Relaxed surfaces of ZnMg3Te4 (I-42m)

Miller indices refer to the conventional cell with roughly a = 6.4 Å, c = 12.7 Å. A slab's termination, or an adsorbate's site, needn't be the most stable one. Unless it was free, the lattice is the bulk crystal's, which may come from another functional.

A (102) slab (12 Mg, 16 Te and 4 Zn atoms), relaxed in r2SCAN+rVV10:
32
Lattice="6.3552 0 0 0 17.9597 0 0 0 21.207" pbc="T T F"
Te 1.624 4.509 6.979
Te 1.652 9.092 7.015
Te 1.7 13.369 7.016
Te 1.462 17.941 7.081
Mg 2.853 2.218 7.799
Mg 2.877 6.782 7.793
Mg 2.857 15.712 7.806
Zn 2.839 11.217 7.858
Mg 0.175 4.485 9.318
Mg 0.154 9.01 9.331
Mg 0.128 13.457 9.279
Zn 0.169 17.954 9.347
Te 4.817 11.233 9.539
Te 4.97 2.169 9.563
Te 4.895 6.736 9.642
Te 4.961 15.788 9.558
Te 1.793 4.562 11.644
Te 1.784 8.903 11.649
Te 1.717 17.955 11.565
Te 1.639 13.458 11.668
Mg 3.353 2.246 11.889
Zn 3.347 6.736 11.86
Mg 3.306 11.234 11.928
Mg 3.332 15.68 11.876
Zn 6.016 13.474 13.349
Mg 6.031 4.513 13.408
Mg 6.034 8.979 13.401
Mg 6.055 17.909 13.414
Te 4.639 6.75 14.126
Te 4.802 2.222 14.228
Te 4.878 11.322 14.191
Te 4.829 15.599 14.191

A (102) slab with CO added as an adsorbate (1 C, 12 Mg, 1 O, 16 Te and 4 Zn atoms), relaxed in r2SCAN+rVV10 with the first 16 atoms held:
34
Lattice="6.3552 0 0 0 17.9597 0 0 0 21.207" pbc="T T F"
Te 1.624 4.509 5.729
Te 1.652 9.092 5.765
Te 1.7 13.369 5.766
Te 1.462 17.941 5.831
Mg 2.853 2.218 6.549
Mg 2.877 6.782 6.543
Zn 2.839 11.217 6.608
Mg 2.857 15.712 6.556
Mg 0.128 13.457 8.029
Mg 0.175 4.485 8.068
Mg 0.154 9.01 8.081
Zn 0.169 17.954 8.097
Te 4.97 2.169 8.313
Te 4.817 11.233 8.289
Te 4.961 15.788 8.308
Te 4.895 6.736 8.392
Te 1.699 0.002 10.316
Te 1.792 4.552 10.403
Te 1.78 8.906 10.401
Te 1.639 13.479 10.426
Mg 3.365 2.225 10.636
Zn 3.339 6.732 10.607
Mg 3.342 15.713 10.619
Mg 3.295 11.245 10.674
Mg 6.027 8.985 12.147
Zn 6.01 13.478 12.101
Mg 6.023 4.519 12.163
Mg 6.203 17.916 12.356
Te 4.632 6.758 12.876
Te 4.867 11.327 12.938
Te 4.821 15.605 12.947
Te 4.793 2.228 12.991
C 1.331 17.853 14.145
O 1.988 17.8 15.053
